Relaxed structures: Fm-3m VN(100) on R-3m Bi2Te2S(0001)

9 cells of VN(100) on 5 of Bi2Te2S(0001), with [001] along [1-210]; the film is strained by +3.9% and +0.0% in the plane and −0.8% along its normal. The learned potential PET-MAD placed the film on the substrate, for up to three pairs of terminations. DFT then relaxed up to 6 Å on each side of the interface, with the rest of the substrate held and the rest of the film rigid, and the same atoms of each slab alone.

The interface (30 Bi, 54 N, 15 S, 30 Te and 54 V atoms), relaxed in r2SCAN+rVV10:
183
Lattice="4.2592 0 0 -2.1296 18.4428 0 0 0 53.76" pbc="T T F"
Te 0.006 0.003 6.631
Te 2.136 3.692 6.631
Te 0.006 7.38 6.631
Te 2.136 11.069 6.631
Te 0.006 14.757 6.631
Bi 2.135 1.235 8.403
Bi 0.005 4.924 8.403
Bi 2.135 8.612 8.403
Bi 0.005 12.301 8.403
Bi 2.135 15.989 8.403
S 0.005 2.462 10.146
S 2.134 6.15 10.146
S 0.005 9.839 10.146
S 2.134 13.527 10.146
S 0.005 17.216 10.146
Bi 0 0 11.87
Bi 2.13 3.689 11.87
Bi 0 7.377 11.87
Bi 2.13 11.066 11.87
Bi 0 14.754 11.87
Te 2.13 1.23 13.647
Te 0 4.918 13.647
Te 2.13 8.607 13.647
Te 0 12.295 13.647
Te 2.13 15.984 13.647
Te 0 2.459 16.826
Te 2.13 6.148 16.826
Te 0 9.836 16.826
Te 2.13 13.525 16.826
Te 0 17.213 16.826
Bi 0 0 18.604
Bi 2.13 3.689 18.604
Bi 0 7.377 18.604
Bi 2.13 11.066 18.604
Bi 0 14.754 18.604
S 2.13 1.23 20.334
S 0 4.918 20.334
S 2.13 8.607 20.334
S 0 12.295 20.334
S 2.13 15.984 20.334
Bi 0 2.459 22.064
Bi 2.13 6.148 22.064
Bi 0 9.836 22.064
Bi 2.13 13.525 22.064
Bi 0 17.213 22.064
Te 0 0 23.841
Te 2.13 3.689 23.841
Te 0 7.377 23.841
Te 2.13 11.066 23.841
Te 0 14.754 23.841
Te 2.13 1.23 27.02
Te 0 4.918 27.02
Te 2.13 8.607 27.02
Te 0 12.295 27.02
Te 2.13 15.984 27.02
Bi 0 2.459 28.797
Bi 2.13 6.148 28.797
Bi 0 9.836 28.797
Bi 2.13 13.525 28.797
Bi 0 17.213 28.797
S 2.128 3.706 30.515
S 2.129 11.055 30.533
S 0.003 14.777 30.546
S -0.012 7.381 30.582
S 2.12 18.407 30.566
Bi -0.012 4.931 32.226
Bi 2.126 16.002 32.238
Bi 2.137 1.229 32.266
Bi 2.128 8.613 32.267
Bi -0.008 12.294 32.256
Te 2.122 6.131 34.02
Te 0.001 17.253 34.025
Te -0.007 2.458 34.054
Te -0.008 9.877 34.055
Te 2.124 13.47 34.061
N -0.007 0.137 37.045
N 2.091 2.161 36.98
N 0.085 8.276 37.006
N 2.107 10.387 37.005
N 0.04 4.259 37.074
N -0.066 12.427 37.125
N -0.034 16.576 37.098
V 2.193 0.178 37.237
V -0.144 2.189 37.211
V 2.256 4.116 37.242
N 2.223 6.299 37.155
V -0.104 10.254 37.21
V 2.252 12.34 37.235
N 2.091 14.527 37.153
V -0.075 6.324 37.27
V 2.302 8.405 37.255
V 0.076 14.617 37.307
V 1.992 16.57 37.3
V 2.404 2.233 39.015
V 0.029 0.236 39.135
N 2.182 0.166 39.137
V -0.024 4.183 39.146
N 2.171 4.267 39.128
V -0.077 8.245 39.08
N 2.095 8.381 39.124
N 0.092 10.317 39.126
V 2.288 10.485 39.052
N 2.056 12.495 39.136
V 0.181 16.484 39.129
N 0.194 2.213 39.152
N 0.156 6.236 39.157
V 2.354 6.346 39.166
V -0.146 12.319 39.176
N -0.073 14.445 39.167
V 1.988 14.595 39.203
N 2.251 16.61 39.17
N 2.3 2.267 41.12
N 0.019 8.331 41.149
N 2.085 10.34 41.124
V 0.214 14.588 41.144
N 4.197 0.099 41.164
V 1.963 0.297 41.213
V 0.274 2.09 41.221
N 0.162 4.207 41.17
V 2.367 4.338 41.166
V -0.128 6.217 41.169
N 2.075 6.325 41.168
V 2.276 8.329 41.179
V -0.123 10.455 41.172
V 2.338 12.333 41.161
N 0.126 12.48 41.17
N 2.264 14.419 41.184
V 1.99 16.429 41.174
N -0.047 16.598 41.158
V 0.029 0.147 43.159
N 2.158 0.147 43.159
N 0.028 2.196 43.159
V 2.158 2.196 43.159
V 0.028 4.245 43.159
N 2.158 4.245 43.159
N 0.028 6.295 43.159
V 2.158 6.295 43.159
V 0.028 8.344 43.159
N 2.158 8.344 43.159
N 0.028 10.393 43.159
V 2.158 10.393 43.159
V 0.029 12.442 43.159
N 2.158 12.442 43.159
N 0.029 14.491 43.159
V 2.158 14.491 43.159
V 0.029 16.541 43.159
N 2.158 16.541 43.159
N 0.047 0.144 45.181
N 2.176 2.194 45.181
N 0.047 4.243 45.181
N 2.176 6.292 45.181
N 0.047 8.341 45.181
N 2.176 10.39 45.181
N 0.047 12.44 45.181
N 2.176 14.489 45.181
N 0.047 16.538 45.181
V 2.18 0.144 45.266
V 0.05 2.193 45.266
V 2.18 4.242 45.266
V 0.05 6.292 45.266
V 2.18 8.341 45.266
V 0.05 10.39 45.266
V 2.18 12.439 45.266
V 0.05 14.488 45.266
V 2.18 16.538 45.266
V 0.028 0.148 47.065
V 2.157 2.197 47.065
V 0.028 4.246 47.065
V 2.157 6.295 47.065
V 0.028 8.345 47.065
V 2.157 10.394 47.065
V 0.028 12.443 47.065
V 2.157 14.492 47.065
V 0.028 16.541 47.065
N 2.163 0.147 47.293
N 0.033 2.197 47.293
N 2.163 4.246 47.293
N 0.033 6.295 47.293
N 2.163 8.344 47.293
N 0.033 10.394 47.293
N 2.163 12.443 47.293
N 0.033 14.492 47.293
N 2.163 16.541 47.293

The strained slab of Fm-3m VN(100) alone (54 N and 54 V atoms), relaxed in r2SCAN+rVV10:
108
Lattice="4.2592 0 0 -2.1296 18.4428 0 0 0 24" pbc="T T F"
N 2.002 2.078 6.803
N -0.033 8.243 6.835
N 2.004 10.323 6.835
N 4.148 0.057 6.892
N -0.068 4.149 6.907
N 2.123 6.216 6.926
N 2.011 14.416 6.936
N -0.116 16.508 6.866
N -0.149 12.337 6.965
V 2.114 0.105 7.093
V 4.004 2.095 7.117
V 2.159 4.024 7.094
V -0.17 6.272 7.109
V 2.185 8.35 7.102
V -0.215 10.23 7.122
V 2.157 12.27 7.123
V -0.014 14.541 7.147
V 1.897 16.449 7.138
V 2.307 2.15 8.87
V -0.189 8.129 8.926
V 2.181 10.38 8.919
V 0.088 16.406 8.937
N 2.089 0.075 8.979
V 4.215 0.126 9
N 0.105 2.122 9.013
V -0.121 4.107 9.012
N 2.075 4.184 8.969
N 0.065 6.14 9
V 2.259 6.271 8.974
N 1.985 8.293 8.969
N 0.002 10.23 8.991
N 1.977 12.402 8.997
N -0.15 14.359 9.012
V 1.916 14.503 9.028
N 2.165 16.514 9.013
V -0.218 12.25 9.055
N 4.099 0.005 11.014
N 2.2 2.173 10.967
N 0.065 4.12 11.018
V 2.269 4.252 11.013
V -0.22 6.14 11.024
N 1.987 6.227 10.994
N -0.074 8.248 10.991
V 2.181 8.218 11.019
N 2.008 10.256 10.978
V -0.208 10.375 11.015
V 2.258 12.258 11.014
N 0.045 12.402 11.027
N 2.182 14.335 11.017
V 0.137 14.523 11.007
V 1.893 16.335 11.028
N -0.136 16.515 10.985
V 1.868 0.195 11.06
V 0.17 1.995 11.062
N 2.07 0.059 13.005
V 4.2 0.059 13.005
N -0.059 2.108 13.005
V 2.07 2.108 13.005
V -0.059 4.158 13.005
N 2.07 4.158 13.005
N -0.059 6.207 13.005
V 2.07 6.207 13.005
V -0.059 8.256 13.005
N 2.07 8.256 13.005
N -0.059 10.305 13.005
V 2.07 10.305 13.005
V -0.059 12.354 13.005
N 2.07 12.354 13.005
N -0.059 14.404 13.005
V 2.07 14.404 13.005
V -0.059 16.453 13.005
N 2.07 16.453 13.005
N 4.218 0.057 15.027
N 2.088 2.106 15.027
N -0.041 4.155 15.027
N 2.088 6.204 15.027
N -0.041 8.254 15.027
N 2.088 10.303 15.027
N -0.041 12.352 15.027
N 2.088 14.401 15.027
N -0.041 16.45 15.027
V 2.092 0.056 15.111
V -0.038 2.105 15.111
V 2.092 4.154 15.111
V -0.038 6.204 15.111
V 2.092 8.253 15.111
V -0.038 10.302 15.111
V 2.092 12.351 15.111
V -0.038 14.4 15.111
V 2.092 16.45 15.111
V 4.199 0.06 16.91
V 2.069 2.109 16.91
V -0.06 4.159 16.91
V 2.069 6.208 16.91
V -0.06 8.257 16.91
V 2.069 10.306 16.91
V -0.06 12.355 16.91
V 2.069 14.405 16.91
V -0.06 16.454 16.91
N 2.075 0.06 17.138
N -0.055 2.109 17.138
N 2.075 4.158 17.138
N -0.055 6.207 17.138
N 2.075 8.257 17.138
N -0.055 10.306 17.138
N 2.075 12.355 17.138
N -0.055 14.404 17.138
N 2.075 16.453 17.138
